Relaxed structures from a DFT study of one Zn atom on free-standing pristine monolayer 1H-MoTe2

They can include metastable forms and reference structures, such as a clean host or a free molecule. Learned potentials proposed many of the starting structures, and made any amorphous part.

A slab (Mo21Te42Zn), relaxed in r2SCAN+rVV10:
64
Lattice="15.928 3.0653 0 -10.6187 12.2614 0 0 0 18" pbc="T T F"
Te 1.765 1.021 5.746
Te 5.31 1.02 5.736
Te -3.542 4.091 5.736
Te -0.003 4.082 5.745
Te 3.536 4.089 5.734
Te 7.077 4.087 5.734
Te 10.616 4.086 5.735
Te 14.159 4.086 5.746
Te -5.313 7.157 5.739
Te -1.773 7.152 5.741
Te 1.765 7.151 5.738
Te 5.306 7.154 5.734
Te 8.848 7.154 5.734
Te -7.086 10.222 5.745
Te -3.542 10.219 5.741
Te -0.001 10.219 5.741
Te 3.534 10.217 5.735
Te 7.079 10.219 5.734
Te -1.768 13.283 5.739
Te 1.773 13.286 5.744
Te 5.307 13.287 5.746
Mo -0.002 2.043 7.547
Mo 3.543 2.048 7.529
Mo 7.079 2.045 7.532
Mo 10.618 2.045 7.536
Mo -1.773 5.109 7.537
Mo 1.768 5.108 7.536
Mo 5.307 5.11 7.53
Mo 8.846 5.11 7.53
Mo 12.381 5.113 7.529
Mo -3.542 8.176 7.536
Mo -0.002 8.174 7.536
Mo 3.536 8.174 7.532
Mo 7.077 8.175 7.53
Mo 10.616 8.176 7.532
Mo -8.852 11.241 7.547
Mo -5.312 11.241 7.538
Mo -1.772 11.241 7.536
Mo 1.769 11.241 7.537
Mo 5.307 11.233 7.528
Mo 8.844 11.241 7.536
Mo 3.538 14.306 7.547
Te 1.78 1.03 9.334
Te 5.31 1.026 9.33
Te -0.002 4.091 9.338
Te 3.542 4.088 9.329
Te 7.077 4.089 9.327
Te 10.614 4.091 9.329
Te 14.144 4.095 9.334
Te -5.313 7.153 9.331
Te -1.773 7.153 9.332
Te 1.769 7.152 9.331
Te 5.308 7.153 9.326
Te 8.845 7.153 9.326
Te 12.382 7.154 9.331
Te -7.079 10.217 9.339
Te -3.541 10.219 9.333
Te -0.002 10.218 9.332
Te 3.539 10.214 9.33
Te 7.075 10.214 9.33
Te -1.772 13.285 9.331
Te 1.765 13.283 9.339
Te 5.307 13.269 9.333
Zn 5.329 15.302 12.266

A slab (Mo21Te42Zn), relaxed in r2SCAN+rVV10:
64
Lattice="15.928 3.0653 0 -10.6187 12.2614 0 0 0 18" pbc="T T F"
Te 1.765 1.026 5.744
Te 5.31 1.025 5.734
Te -3.541 4.096 5.734
Te -0.003 4.087 5.743
Te 3.536 4.094 5.732
Te 7.077 4.092 5.732
Te 10.616 4.091 5.732
Te 14.159 4.091 5.744
Te -5.312 7.162 5.737
Te -1.772 7.157 5.739
Te 1.765 7.155 5.737
Te 5.307 7.159 5.732
Te 8.848 7.159 5.732
Te -7.085 10.227 5.743
Te -3.542 10.224 5.739
Te -0.001 10.223 5.739
Te 3.535 10.222 5.734
Te 7.079 10.224 5.733
Te -1.768 13.288 5.737
Te 1.773 13.291 5.743
Te 5.308 13.292 5.744
Mo -0.002 2.048 7.545
Mo 7.079 2.049 7.53
Mo 3.544 2.052 7.527
Mo 10.618 2.05 7.534
Mo -1.773 5.113 7.535
Mo 1.768 5.112 7.534
Mo 5.307 5.115 7.528
Mo 8.847 5.114 7.528
Mo 12.38 5.118 7.526
Mo -7.083 8.18 7.534
Mo -3.542 8.18 7.534
Mo -0.002 8.179 7.534
Mo 3.536 8.178 7.53
Mo 7.077 8.18 7.528
Mo 10.616 8.181 7.53
Mo -8.851 11.246 7.545
Mo -5.312 11.246 7.535
Mo -1.771 11.246 7.534
Mo 1.769 11.245 7.535
Mo 5.307 11.238 7.527
Mo 3.538 14.311 7.545
Te 1.78 1.034 9.332
Te 5.311 1.031 9.328
Te -3.546 4.093 9.328
Te -0.002 4.096 9.336
Te 3.542 4.093 9.327
Te 7.077 4.094 9.324
Te 10.614 4.096 9.327
Te 14.144 4.1 9.331
Te -5.313 7.157 9.329
Te -1.773 7.158 9.33
Te 1.769 7.157 9.329
Te 5.308 7.157 9.324
Te 8.846 7.158 9.324
Te -7.078 10.222 9.336
Te -3.541 10.224 9.331
Te -0.001 10.223 9.33
Te 3.539 10.219 9.328
Te 7.075 10.219 9.327
Te -1.771 13.29 9.329
Te 1.765 13.288 9.336
Te 5.308 13.275 9.332
Zn -0.007 0.024 12.268

A slab (Mo21Te42Zn), relaxed in r2SCAN+rVV10:
64
Lattice="15.928 3.0653 0 -10.6187 12.2614 0 0 0 18" pbc="T T F"
Te 1.776 1.027 5.825
Te 5.315 1.026 5.824
Te -3.535 4.09 5.825
Te 0.006 4.089 5.825
Te 3.545 4.091 5.823
Te 7.085 4.092 5.823
Te 10.623 4.092 5.825
Te 14.163 4.084 5.838
Te -5.305 7.159 5.825
Te -1.765 7.155 5.825
Te 1.775 7.157 5.823
Te 5.314 7.158 5.824
Te 8.854 7.158 5.823
Te -7.075 10.224 5.825
Te -3.532 10.223 5.824
Te 0.008 10.223 5.826
Te 3.545 10.223 5.825
Te 7.082 10.224 5.824
Te -1.762 13.289 5.825
Te 1.782 13.292 5.838
Te 5.308 13.292 5.839
Mo 0.011 2.048 7.623
Mo 3.546 2.048 7.621
Mo 7.084 2.049 7.619
Mo 10.622 2.053 7.622
Mo -1.765 5.112 7.621
Mo 1.776 5.114 7.619
Mo 5.315 5.113 7.619
Mo 8.853 5.115 7.62
Mo 12.388 5.114 7.623
Mo -7.076 8.18 7.621
Mo -3.534 8.179 7.62
Mo 0.005 8.177 7.62
Mo 3.544 8.178 7.62
Mo 7.084 8.179 7.619
Mo 10.623 8.18 7.62
Mo -8.84 11.25 7.623
Mo -5.302 11.244 7.62
Mo -1.763 11.245 7.621
Mo 1.778 11.24 7.623
Mo 5.312 11.24 7.622
Mo 3.544 14.31 7.648
Te 1.78 1.029 9.423
Te 5.316 1.027 9.416
Te -3.537 4.094 9.418
Te 0.007 4.094 9.417
Te 3.546 4.092 9.416
Te 7.083 4.093 9.416
Te 10.619 4.095 9.422
Te 14.163 4.107 9.426
Te -5.304 7.158 9.416
Te -1.765 7.156 9.416
Te 1.775 7.156 9.417
Te 5.314 7.156 9.415
Te 8.853 7.158 9.416
Te -7.07 10.223 9.418
Te -3.532 10.222 9.417
Te 0.005 10.22 9.417
Te 3.545 10.217 9.423
Te 7.085 10.22 9.418
Te -1.767 13.289 9.417
Te 1.763 13.281 9.427
Te 5.327 13.281 9.426
Zn 3.545 14.308 12.177

A slab (Mo21Te42Zn), relaxed in r2SCAN+rVV10:
64
Lattice="15.928 3.0653 0 -10.6187 12.2614 0 0 0 18" pbc="T T F"
Te 1.761 1.026 5.837
Te 5.306 1.024 5.824
Te -3.542 4.088 5.823
Te -0.002 4.079 5.837
Te 3.538 4.088 5.824
Te 7.078 4.087 5.822
Te 10.619 4.089 5.824
Te 14.164 4.091 5.837
Te -5.311 7.153 5.822
Te -1.772 7.151 5.824
Te 1.768 7.15 5.824
Te 5.308 7.152 5.822
Te 8.848 7.154 5.822
Te -7.083 10.219 5.824
Te -3.543 10.219 5.823
Te -0.002 10.216 5.823
Te 3.538 10.218 5.822
Te 7.077 10.218 5.822
Te -1.77 13.284 5.823
Te 1.77 13.284 5.824
Te 5.308 13.283 5.824
Mo -0.002 2.044 7.647
Mo 3.541 2.049 7.622
Mo 7.079 2.045 7.619
Mo 10.619 2.045 7.62
Mo -1.778 5.109 7.622
Mo 1.774 5.109 7.621
Mo 5.309 5.109 7.619
Mo 8.846 5.11 7.618
Mo 12.384 5.114 7.621
Mo -3.542 8.176 7.619
Mo -0.002 8.172 7.62
Mo 3.538 8.175 7.618
Mo 7.077 8.175 7.618
Mo 10.617 8.176 7.619
Mo -8.853 11.236 7.621
Mo -5.313 11.241 7.62
Mo -1.772 11.24 7.619
Mo 1.768 11.239 7.619
Mo 5.307 11.239 7.619
Mo 8.847 11.239 7.618
Mo 3.54 14.3 7.621
Te 1.78 1.015 9.425
Te 5.311 1.023 9.416
Te -0.002 4.102 9.425
Te 3.543 4.09 9.421
Te 7.079 4.088 9.415
Te 10.614 4.088 9.416
Te 14.144 4.08 9.425
Te -5.312 7.154 9.415
Te -1.774 7.155 9.416
Te 1.77 7.155 9.416
Te 5.309 7.153 9.414
Te 8.846 7.154 9.414
Te 12.382 7.156 9.422
Te -7.08 10.215 9.416
Te -3.542 10.219 9.415
Te -0.003 10.217 9.415
Te 3.538 10.217 9.415
Te 7.077 10.217 9.415
Te -1.77 13.284 9.415
Te 1.767 13.28 9.416
Te 5.307 13.278 9.421
Zn -0.005 2.042 12.178

A slab (Mo21Te42Zn), relaxed in r2SCAN+rVV10:
64
Lattice="15.928 3.0653 0 -10.6187 12.2614 0 0 0 18" pbc="T T F"
Te 1.768 1.046 5.843
Te 5.308 1.054 5.829
Te -3.542 4.12 5.827
Te -0.003 4.117 5.83
Te 3.538 4.117 5.829
Te 7.078 4.119 5.827
Te 10.617 4.12 5.827
Te 14.156 4.12 5.829
Te -5.314 7.186 5.829
Te -1.773 7.186 5.829
Te 1.768 7.183 5.828
Te 5.307 7.184 5.827
Te 8.846 7.185 5.827
Te 7.077 10.25 5.829
Te -7.088 10.254 5.843
Te -3.543 10.252 5.829
Te 0 10.251 5.829
Te 3.54 10.251 5.83
Te -1.771 13.315 5.827
Te 1.77 13.317 5.829
Te 5.315 13.319 5.843
Mo -0.008 2.076 7.627
Mo 3.543 2.076 7.627
Mo 7.079 2.076 7.624
Mo 10.617 2.076 7.623
Mo -1.773 5.142 7.624
Mo 1.768 5.139 7.625
Mo 5.308 5.141 7.623
Mo 8.847 5.141 7.623
Mo 12.386 5.142 7.624
Mo -7.084 8.202 7.627
Mo -3.543 8.208 7.625
Mo -0.002 8.207 7.624
Mo 3.537 8.205 7.624
Mo 7.077 8.206 7.624
Mo 10.617 8.206 7.623
Mo -5.308 11.277 7.627
Mo -1.77 11.272 7.624
Mo 1.77 11.273 7.625
Mo 5.311 11.267 7.627
Mo 3.535 14.342 7.627
Mo -8.851 11.272 7.653
Te 1.768 1.069 9.431
Te 5.313 1.057 9.427
Te -3.542 4.12 9.421
Te -0.004 4.122 9.421
Te 3.54 4.121 9.421
Te 7.079 4.12 9.419
Te 10.616 4.12 9.419
Te 14.151 4.123 9.427
Te -5.311 7.182 9.421
Te -1.772 7.186 9.42
Te 1.767 7.183 9.42
Te 5.307 7.183 9.42
Te 8.847 7.184 9.419
Te -7.068 10.243 9.431
Te 3.537 10.247 9.421
Te 7.077 10.244 9.427
Te -3.538 10.251 9.422
Te 0 10.25 9.42
Te -1.77 13.316 9.42
Te 1.765 13.317 9.422
Te 5.295 13.308 9.431
Zn -8.851 11.271 12.173

A slab (Mo21Te42Zn), relaxed in r2SCAN+rVV10:
64
Lattice="15.928 3.0653 0 -10.6187 12.2614 0 0 0 18" pbc="T T F"
Te -0.001 4.201 7.091
Te -6.983 10.161 7.091
Te 1.669 13.227 7.09
Te -3.52 4.085 7.181
Te 3.522 4.101 7.184
Te 7.058 4.084 7.166
Te 10.613 4.067 7.184
Te -5.297 7.137 7.173
Te 8.861 7.139 7.166
Te -1.778 7.163 7.174
Te 1.775 7.172 7.173
Te 5.314 7.171 7.165
Te -3.53 10.22 7.174
Te -0.007 10.208 7.174
Te 3.53 10.238 7.181
Te 7.097 10.225 7.184
Te -5.325 13.267 7.181
Te -1.793 13.281 7.173
Te 1.761 1.026 7.302
Te 14.156 4.079 7.302
Te 5.314 13.286 7.302
Mo 7.06 2.035 8.965
Mo 3.591 2.08 8.994
Mo -0.008 2.409 9.029
Mo -1.737 5.131 8.984
Mo 1.734 5.139 8.982
Mo 5.299 5.133 8.961
Mo 8.831 5.091 8.961
Mo 12.328 5.138 8.994
Mo -7.038 8.189 8.982
Mo -3.54 8.18 8.968
Mo -0.005 8.174 8.968
Mo 3.539 8.193 8.965
Mo 7.102 8.17 8.961
Mo 10.634 8.165 8.965
Mo -8.532 11.063 9.029
Mo -5.31 11.2 8.984
Mo -1.769 11.237 8.969
Mo 5.313 11.174 8.994
Mo 1.732 11.258 8.984
Mo 3.225 14.116 9.029
Mo -0.01 14.261 8.982
Zn 15.926 3.065 9.441
Te 1.886 1.099 10.832
Te -3.54 4.116 10.777
Te 3.544 4.136 10.77
Te 7.057 4.088 10.755
Te 10.572 4.069 10.77
Te 14.03 4.151 10.832
Te -5.286 7.127 10.767
Te 8.857 7.135 10.755
Te -1.779 7.179 10.77
Te 1.779 7.187 10.767
Te 5.318 7.17 10.755
Te -3.515 10.213 10.771
Te -0.02 10.198 10.771
Te 3.513 10.205 10.777
Te 7.117 10.188 10.77
Te 5.316 13.142 10.832
Te -5.288 13.269 10.777
Te -1.807 13.276 10.767
Te 0.001 4.262 10.909
Te -6.931 10.129 10.909
Te 1.615 13.198 10.91

A slab (Mo21Te42Zn), relaxed in r2SCAN+rVV10:
64
Lattice="15.928 3.0653 0 -10.6187 12.2614 0 0 0 18" pbc="T T F"
Te 3.519 4.27 7.089
Te -3.438 10.143 7.1
Te 1.704 1.163 7.181
Te 10.595 4.047 7.218
Te 7.035 4.073 7.206
Te 14.164 4.06 7.225
Te -0.003 4.165 7.167
Te -5.264 7.067 7.171
Te -1.79 7.129 7.204
Te 8.853 7.116 7.208
Te 12.4 7.098 7.202
Te 1.722 7.189 7.188
Te 5.294 7.175 7.215
Te -6.954 10.114 7.188
Te -0.009 10.221 7.216
Te 3.477 10.171 7.155
Te 7.059 10.169 7.208
Te 1.677 13.248 7.155
Te 5.118 13.21 7.166
Te -1.841 13.264 7.196
Te 5.171 1 7.3
Mo 7.035 2.037 9
Mo -0.052 2.198 9
Mo 3.399 2.447 9
Mo -1.768 5.1 9
Mo 5.266 5.124 9
Mo 8.813 5.078 9
Mo 12.378 5.071 9
Mo 1.772 5.169 9
Mo 10.649 8.128 9
Mo -3.551 8.165 9
Mo -0.04 8.173 9
Mo 3.478 8.177 9
Mo 7.086 8.153 9
Mo -5.061 11.017 9
Mo 5.185 11.092 9.001
Mo 8.935 11.074 9
Mo -1.808 11.22 9
Mo 1.773 11.236 9
Mo -7.433 12.127 9
Zn 6.964 13.001 9.001
Mo -0.062 14.238 9
Mo 3.346 14.256 9.001
Te 5.171 1 10.699
Te 1.704 1.162 10.818
Te 10.595 4.047 10.783
Te 7.035 4.073 10.794
Te 14.165 4.06 10.776
Te -0.003 4.165 10.833
Te -5.264 7.067 10.829
Te -1.79 7.129 10.796
Te 8.853 7.116 10.792
Te 12.4 7.098 10.799
Te 1.722 7.189 10.812
Te 5.294 7.175 10.785
Te -6.954 10.114 10.812
Te -0.009 10.221 10.784
Te 3.477 10.171 10.845
Te 7.059 10.169 10.793
Te 1.677 13.248 10.846
Te 5.118 13.209 10.836
Te -1.841 13.264 10.804
Te 3.519 4.27 10.911
Te -3.438 10.143 10.9

A slab (Mo21Te42Zn), relaxed in r2SCAN+rVV10:
64
Lattice="15.928 3.0653 0 -10.6187 12.2614 0 0 0 18" pbc="T T F"
Te 5.297 13.277 5.875
Zn 5.344 13.265 8.32
Te 1.736 0.951 8.413
Te -0.003 4.047 8.426
Te 14.199 4 8.423
Te 3.529 4.069 8.394
Te 7.079 4.091 8.387
Te 10.633 4.084 8.405
Te 12.392 7.138 8.397
Te -5.343 7.171 8.418
Te -1.773 7.153 8.394
Te 1.775 7.161 8.399
Te 5.299 7.169 8.411
Te 8.833 7.174 8.393
Te -7.169 10.24 8.431
Te -3.556 10.222 8.398
Te 0.032 10.238 8.428
Te 3.576 10.283 8.408
Te 7.007 10.288 8.437
Te -5.32 13.277 8.412
Te -1.747 13.286 8.396
Te 1.868 13.293 8.427
Mo 0.002 1.976 10.222
Mo 3.512 2.032 10.204
Mo 7.092 2.052 10.189
Mo -1.782 5.109 10.192
Mo 1.781 5.109 10.194
Mo 5.302 5.099 10.188
Mo 8.842 5.121 10.187
Mo 12.414 5.093 10.202
Mo -3.538 8.182 10.193
Mo 0.002 8.163 10.195
Mo 3.528 8.206 10.205
Mo 7.07 8.195 10.206
Mo 10.612 8.166 10.191
Mo -5.328 11.23 10.207
Mo -1.778 11.25 10.193
Mo 1.83 11.269 10.224
Mo 8.8 11.269 10.215
Mo 0.03 14.296 10.201
Mo -8.923 11.237 10.282
Mo 5.258 11.309 10.282
Mo 3.632 14.254 10.274
Te 1.779 1.014 12.043
Te 5.314 1.025 11.98
Te -0.004 4.076 11.977
Te 3.539 4.085 11.993
Te 7.08 4.092 11.984
Te 10.619 4.092 11.979
Te 14.154 4.06 12.028
Te 12.385 7.15 11.989
Te -5.322 7.159 11.977
Te -1.774 7.152 11.992
Te 1.766 7.15 11.994
Te 5.301 7.15 11.981
Te 8.844 7.158 11.99
Te -7.093 10.231 12.028
Te -3.542 10.219 11.993
Te 0.006 10.223 11.977
Te 3.547 10.213 12.049
Te 7.054 10.226 12.022
Te -1.763 13.289 11.989
Te 1.793 13.304 12.025
Te 5.317 13.28 12.125

A slab (Mo21Te42Zn), relaxed in r2SCAN+rVV10:
64
Lattice="15.928 3.0653 0 -10.6187 12.2614 0 0 0 18" pbc="T T F"
Zn 3.552 14.313 5.821
Te 1.784 1.031 8.579
Te 5.319 1.028 8.586
Te -3.533 4.096 8.585
Te 0.011 4.095 8.585
Te 3.549 4.094 8.587
Te 7.087 4.094 8.586
Te 10.622 4.096 8.579
Te 14.167 4.108 8.576
Te -5.301 7.16 8.586
Te -1.762 7.157 8.586
Te 1.778 7.157 8.585
Te 5.318 7.157 8.587
Te 8.857 7.159 8.586
Te -7.067 10.225 8.585
Te -3.529 10.224 8.586
Te 0.008 10.221 8.585
Te 3.548 10.218 8.579
Te 7.089 10.221 8.584
Te -1.764 13.29 8.585
Te 1.766 13.282 8.575
Te 5.331 13.282 8.576
Mo 0.015 2.049 10.38
Mo 3.549 2.049 10.382
Mo 7.088 2.051 10.383
Mo 10.625 2.054 10.379
Mo -1.762 5.113 10.381
Mo 1.779 5.116 10.383
Mo 5.319 5.115 10.383
Mo 8.857 5.116 10.382
Mo 12.391 5.116 10.379
Mo -7.072 8.182 10.381
Mo -3.531 8.181 10.382
Mo 0.009 8.179 10.382
Mo 3.547 8.179 10.381
Mo 7.088 8.18 10.383
Mo 10.626 8.181 10.382
Mo -5.299 11.246 10.382
Mo -1.759 11.247 10.381
Mo 1.782 11.241 10.379
Mo 5.316 11.241 10.379
Mo -8.837 11.251 10.379
Mo 3.548 14.311 10.353
Te 1.779 1.028 12.178
Te 5.319 1.028 12.179
Te -3.532 4.091 12.177
Te 0.009 4.091 12.177
Te 3.549 4.092 12.179
Te 7.089 4.094 12.179
Te 10.627 4.093 12.177
Te 14.167 4.085 12.164
Te -5.302 7.16 12.178
Te -1.761 7.157 12.178
Te 1.778 7.158 12.179
Te 5.317 7.159 12.179
Te 8.857 7.159 12.179
Te -7.072 10.226 12.177
Te -3.529 10.225 12.178
Te 0.011 10.224 12.176
Te 3.548 10.224 12.177
Te 7.085 10.225 12.177
Te -1.759 13.291 12.177
Te 1.786 13.293 12.164
Te 5.311 13.294 12.163

A slab (Mo21Te42Zn, net moment 2 μB), relaxed in r2SCAN+rVV10:
64
Lattice="15.928 3.0653 0 -10.6187 12.2614 0 0 0 18" pbc="T T F"
Te 0.014 4.207 7.084
Te -6.936 10.105 7.085
Te 1.647 13.175 7.085
Te 1.826 1.024 7.243
Te 10.608 4.032 7.207
Te -3.514 4.062 7.201
Te 3.545 4.083 7.207
Te 7.07 4.051 7.206
Te 14.117 4.075 7.243
Te -5.277 7.094 7.203
Te -1.766 7.137 7.201
Te 1.792 7.149 7.203
Te 5.329 7.138 7.206
Te 8.873 7.102 7.206
Te -3.507 10.18 7.201
Te -0.002 10.168 7.202
Te 3.535 10.192 7.201
Te 7.12 10.175 7.207
Te -5.297 13.232 7.201
Te -1.79 13.243 7.203
Te 5.329 13.192 7.244
Mo 3.602 2.045 9
Mo 7.07 2 9
Mo 0.005 2.396 9
Mo -1.722 5.097 9
Mo 1.746 5.107 9
Mo 5.311 5.099 9
Mo 8.845 5.054 9
Mo 12.345 5.101 9
Mo -3.526 8.144 9
Mo 0.007 8.139 9
Mo 7.117 8.138 9
Mo 10.65 8.126 9
Mo -7.022 8.155 9
Mo 3.552 8.165 9
Mo -8.5 11.019 9
Mo 5.325 11.144 9
Mo -5.295 11.162 9
Mo -1.756 11.202 9
Mo 1.743 11.226 9
Mo 3.222 14.072 9
Mo 0 14.224 9
Zn 5.321 15.294 9
Te 1.826 1.024 10.757
Te 10.607 4.032 10.793
Te -3.514 4.062 10.799
Te 3.545 4.083 10.793
Te 7.07 4.051 10.794
Te 14.117 4.075 10.757
Te -5.277 7.094 10.796
Te -1.766 7.137 10.799
Te 1.792 7.149 10.796
Te 5.329 7.138 10.793
Te 8.873 7.102 10.794
Te -3.507 10.18 10.799
Te -0.002 10.168 10.798
Te 3.535 10.192 10.799
Te 7.12 10.175 10.793
Te -5.297 13.232 10.799
Te -1.79 13.243 10.797
Te 5.329 13.192 10.757
Te 0.014 4.207 10.916
Te -6.935 10.104 10.915
Te 1.647 13.175 10.915
